Relaxed structures: I-42d CaGeN2(110) on R-3m Sb2Te3(0001)

3 cells of CaGeN2(110) on 5 of Sb2Te3(0001), with [1-10] along [10-10]; the film is strained by +1.0% and −3.5% in the plane and +2.0% along its normal. The learned potential PET-MAD placed the film on the substrate, for up to three pairs of terminations. DFT then relaxed up to 6 Å on each side of the interface, with the rest of the substrate held and the rest of the film rigid, and the same atoms of each slab alone.

The interface (30 Ca, 30 Ge, 60 N, 30 Sb and 45 Te atoms), relaxed in r2SCAN+rVV10:
195
Lattice="0 7.4168 0 -10.7052 -3.7084 0 0 0 64" pbc="T T F"
Te -8.559 0 7.387
Te -4.277 0 7.387
Te -10.701 3.709 7.387
Te -6.418 3.709 7.387
Te -2.136 3.709 7.387
Sb -8.56 -2.469 9.078
Sb -10.701 1.239 9.078
Sb -6.419 1.239 9.078
Sb -2.137 1.239 9.078
Sb -4.278 4.948 9.078
Te -10.703 -1.234 11.05
Te -6.421 -1.234 11.05
Te -8.562 2.474 11.05
Te -4.28 2.474 11.05
Te -2.139 6.183 11.05
Sb -8.564 0 13.018
Sb -4.282 0 13.018
Sb 0 0 13.018
Sb -6.423 3.708 13.018
Sb -2.141 3.708 13.018
Te -8.564 -2.472 14.719
Te -6.423 1.236 14.719
Te -2.141 1.236 14.719
Te -4.282 4.944 14.719
Te 0 4.944 14.719
Te -6.423 -1.236 17.747
Te -8.564 2.472 17.747
Te -4.282 2.472 17.747
Te 0 2.472 17.747
Te -2.141 6.181 17.747
Sb -8.564 0 19.449
Sb -4.282 0 19.449
Sb 0 0 19.449
Sb -6.423 3.708 19.449
Sb -2.141 3.708 19.449
Te -8.564 -2.472 21.423
Te -6.423 1.236 21.423
Te -2.141 1.236 21.423
Te -4.282 4.944 21.423
Te 0 4.944 21.423
Sb -6.423 -1.236 23.396
Sb -8.564 2.472 23.396
Sb -4.282 2.472 23.396
Sb 0 2.472 23.396
Sb -2.141 6.181 23.396
Te -8.564 0 25.098
Te -4.282 0 25.098
Te 0 0 25.098
Te -6.423 3.708 25.098
Te -2.141 3.708 25.098
Te -8.564 -2.472 28.126
Te -6.423 1.236 28.126
Te -2.141 1.236 28.126
Te -4.282 4.944 28.126
Te 0 4.944 28.126
Sb -6.423 -1.236 29.828
Sb -8.564 2.472 29.828
Sb -4.282 2.472 29.828
Sb 0 2.472 29.828
Sb -2.141 6.181 29.828
Te -8.58 -0.022 31.809
Te -4.26 0.005 31.814
Te -10.696 3.691 31.79
Te -6.435 3.701 31.831
Te -2.135 3.723 31.815
Sb -2.081 1.12 33.746
Sb -4.305 4.842 33.682
Sb -6.479 1.172 33.81
Sb -8.569 -2.495 33.867
Sb -10.7 1.157 33.859
Te -4.274 2.401 35.368
Te -6.441 -1.276 35.497
Te -8.533 2.439 35.536
Te -2.165 6.139 35.463
Te -10.676 -1.254 35.593
N -9.588 -2.788 38.324
N -2.458 4.627 38.333
Ca -8.195 -0.529 38.388
N -6.034 0.927 38.352
Ca -1.046 6.896 38.441
Ca -4.645 3.176 38.469
Ge -8.683 3.248 38.931
Ge -1.546 3.248 38.924
Ge -5.121 -0.447 38.952
N -9.283 1.529 39.03
N -2.141 1.529 39.031
N -5.714 5.248 39.037
N -4.068 -0.192 40.403
N -7.649 3.517 40.394
N -0.516 3.519 40.398
Ca -10.212 -2.295 40.589
Ge -10.222 1.345 40.642
Ge -3.078 1.348 40.644
Ca -6.704 1.388 40.599
Ge -6.657 5.056 40.642
Ca -3.078 5.111 40.588
N -7.656 -0.811 40.871
N -4.053 2.914 40.887
N -0.49 6.621 40.881
N -9.383 1.072 42.277
N -2.255 1.068 42.283
N -5.831 4.777 42.281
Ge -8.444 -0.512 42.555
Ca -4.796 -0.484 42.614
Ca -8.371 3.229 42.616
Ge -4.874 3.199 42.552
Ca -1.242 3.222 42.614
Ge -1.302 6.908 42.553
N -9.417 -2.064 42.876
N -5.848 1.643 42.873
N -2.276 5.354 42.875
N -7.62 -0.219 44.217
N -4.052 3.49 44.217
N -0.483 7.198 44.217
Ge -10.225 -2.361 44.527
Ca -10.122 1.348 44.526
Ge -6.656 1.347 44.527
Ca -2.985 1.348 44.526
Ca -6.554 5.056 44.526
Ge -3.088 5.056 44.527
N -4.048 -0.793 44.839
N -7.616 2.916 44.839
N -0.479 2.916 44.839
N -9.399 -2.647 46.176
N -5.831 1.062 46.176
N -2.263 4.77 46.176
Ca -8.338 -0.507 46.487
Ge -4.873 -0.507 46.488
Ge -8.442 3.201 46.488
Ca -4.77 3.202 46.487
Ge -1.305 3.201 46.488
Ca -1.201 6.91 46.487
N -9.402 1.633 46.799
N -2.266 1.633 46.799
N -5.834 5.342 46.799
N -4.052 -0.219 48.138
N -7.62 3.49 48.138
N -0.483 3.49 48.138
Ca -10.122 -2.361 48.447
Ge -10.225 1.347 48.449
Ca -6.554 1.348 48.447
Ge -3.088 1.347 48.449
Ge -6.656 5.056 48.449
Ca -2.985 5.056 48.447
N -7.616 -0.793 48.761
N -4.048 2.916 48.761
N -0.479 6.624 48.761
N -9.399 1.062 50.097
N -2.263 1.062 50.097
N -5.831 4.77 50.097
Ge -8.442 -0.507 50.41
Ca -4.77 -0.507 50.409
Ca -8.338 3.202 50.409
Ge -4.873 3.201 50.41
Ca -1.201 3.202 50.409
Ge -1.305 6.909 50.41
N -9.402 -2.075 50.721
N -5.834 1.633 50.721
N -2.266 5.342 50.721
N -7.631 -0.208 52.058
N -4.063 3.501 52.058
N -0.494 7.209 52.058
Ca -10.168 1.373 52.322
Ca -3.031 1.373 52.322
Ca -6.599 5.082 52.322
Ge -10.226 -2.366 52.38
Ge -6.658 1.343 52.38
Ge -3.089 5.051 52.38
N -4.031 -0.784 52.655
N -7.6 2.924 52.655
N -0.463 2.924 52.655
N -9.407 -2.655 54.048
N -5.838 1.054 54.048
N -2.27 4.762 54.048
Ca -8.466 -0.451 54.341
Ge -4.863 -0.512 54.288
Ca -1.329 -0.451 54.341
Ge -8.432 3.196 54.288
Ge -1.295 3.196 54.288
Ca -4.897 3.258 54.341
N -9.417 1.662 54.535
N -2.28 1.662 54.535
N -5.849 5.37 54.535
N -3.93 -0.313 55.901
N -7.499 3.396 55.901
N -0.362 3.396 55.901
Ge -6.911 -2.3 55.982
Ge -10.48 1.409 55.982
Ge -3.343 1.409 55.982
Ca -9.978 -2.4 56.502
Ca -6.41 1.309 56.502
Ca -2.841 5.017 56.502
N -7.808 -0.937 56.613
N -4.239 2.772 56.613
N -0.671 6.48 56.613

The strained slab of I-42d CaGeN2(110) alone (30 Ca, 30 Ge and 60 N atoms), relaxed in r2SCAN+rVV10:
120
Lattice="0 7.4168 0 -10.7052 -3.7084 0 0 0 32" pbc="T T F"
N -9.608 -2.793 6.864
N -6.039 0.916 6.865
N -2.469 4.626 6.865
Ca -8.194 -0.544 6.984
Ca -4.625 3.165 6.985
Ca -1.06 6.875 6.984
Ge -5.132 -0.455 7.476
Ge -8.701 3.253 7.474
Ge -1.563 3.254 7.475
N -9.296 1.528 7.556
N -2.162 1.53 7.555
N -5.729 5.237 7.556
N -4.087 -0.199 8.936
N -7.657 3.51 8.936
N -0.518 3.509 8.936
Ca -10.239 -2.311 9.129
Ca -6.675 1.398 9.128
Ca -3.104 5.106 9.129
Ge -10.229 1.337 9.174
Ge -3.092 1.338 9.174
Ge -6.661 5.046 9.174
N -7.647 -0.809 9.407
N -4.078 2.9 9.407
N -0.51 6.608 9.407
N -9.396 1.067 10.81
N -2.26 1.067 10.81
N -5.829 4.774 10.81
Ge -8.449 -0.514 11.086
Ge -4.881 3.194 11.086
Ge -1.312 6.902 11.086
Ca -4.813 -0.488 11.151
Ca -8.38 3.22 11.151
Ca -1.243 3.22 11.151
N -9.422 -2.069 11.407
N -5.854 1.64 11.406
N -2.285 5.348 11.407
N -7.627 -0.224 12.749
N -4.059 3.485 12.749
N -0.491 7.193 12.749
Ge -10.232 -2.366 13.06
Ca -10.13 1.342 13.059
Ge -6.664 1.342 13.06
Ca -2.993 1.342 13.059
Ca -6.561 5.051 13.059
Ge -3.095 5.051 13.06
N -4.055 -0.798 13.372
N -7.623 2.91 13.372
N -0.486 2.91 13.372
N -9.407 -2.652 14.709
N -5.838 1.056 14.709
N -2.27 4.765 14.709
Ca -8.345 -0.512 15.02
Ge -4.881 -0.513 15.021
Ge -8.449 3.196 15.021
Ca -4.777 3.196 15.02
Ge -1.313 3.196 15.021
Ca -1.209 6.905 15.02
N -9.41 1.628 15.332
N -2.273 1.628 15.332
N -5.841 5.337 15.332
N -4.059 -0.224 16.671
N -7.627 3.484 16.671
N -0.491 3.485 16.671
Ca -10.13 -2.366 16.98
Ge -10.232 1.342 16.981
Ca -6.561 1.342 16.98
Ge -3.095 1.342 16.981
Ge -6.664 5.051 16.981
Ca -2.993 5.051 16.98
N -7.623 -0.798 17.293
N -4.055 2.91 17.293
N -0.486 6.619 17.293
N -9.407 1.056 18.63
N -2.27 1.056 18.63
N -5.838 4.765 18.63
Ge -8.449 -0.513 18.942
Ca -4.777 -0.512 18.942
Ca -8.345 3.196 18.942
Ge -4.881 3.196 18.942
Ca -1.209 3.196 18.942
Ge -1.313 6.904 18.942
N -9.41 -2.08 19.253
N -5.841 1.628 19.253
N -2.273 5.337 19.253
N -7.638 -0.213 20.59
N -4.07 3.495 20.59
N -0.502 7.204 20.59
Ge -10.233 -2.371 20.912
Ge -6.665 1.337 20.912
Ca -10.175 1.368 20.854
Ca -3.038 1.368 20.854
Ge -3.097 5.046 20.912
Ca -6.607 5.076 20.854
N -4.039 -0.789 21.188
N -7.607 2.919 21.188
N -0.47 2.919 21.188
N -9.414 -2.66 22.581
N -5.846 1.048 22.581
N -2.277 4.757 22.581
Ge -4.871 -0.517 22.82
Ge -8.439 3.191 22.82
Ge -1.302 3.191 22.82
Ca -8.473 -0.456 22.874
Ca -1.336 -0.456 22.874
Ca -4.905 3.252 22.874
N -9.425 1.657 23.067
N -2.288 1.657 23.067
N -5.856 5.365 23.067
N -3.938 -0.318 24.433
N -7.506 3.39 24.433
N -0.369 3.39 24.433
Ge -6.919 -2.305 24.514
Ge -10.487 1.403 24.514
Ge -3.35 1.403 24.514
Ca -9.985 -2.405 25.035
Ca -6.417 1.303 25.035
Ca -2.849 5.012 25.035
N -7.815 -0.942 25.145
N -4.247 2.766 25.145
N -0.678 6.475 25.145
